Relaxed crystal structures

LiCu3Ge (P21/m), relaxed in r2SCAN:
{"group": "P2_1/m", "cell": {"a": 4.334, "b": 4.198, "c": 7.066, "beta": 107.82}, "sites": [["Li", "2e", 0.2081, 0.25, 0.2972], ["Cu", "2e", 0.6096, 0.25, 0.0942], ["Cu", "2e", 0.8102, 0.25, 0.4934], ["Cu", "2e", 1.0061, 0.25, 0.8982], ["Ge", "2e", 0.4031, 0.25, 0.7059]]}

ErCu4Ge2 (P42/mnm), relaxed in r2SCAN:
{"group": "P4_2/mnm", "cell": {"a": 7.302, "c": 3.903}, "sites": [["Er", "2a", 0, 0, 0], ["Cu", "8i", 0.151, 0.5916, 0], ["Ge", "4f", 0.2851, 0.2851, 0]]}

LiCu2Ge (Fm-3m), relaxed in PBEsol:
{"group": "Fm-3m", "cell": {"a": 5.805}, "sites": [["Li", "4a", 0, 0, 0], ["Cu", "8c", 0.25, 0.25, 0.25], ["Ge", "4b", 0.5, 0.5, 0.5]]}
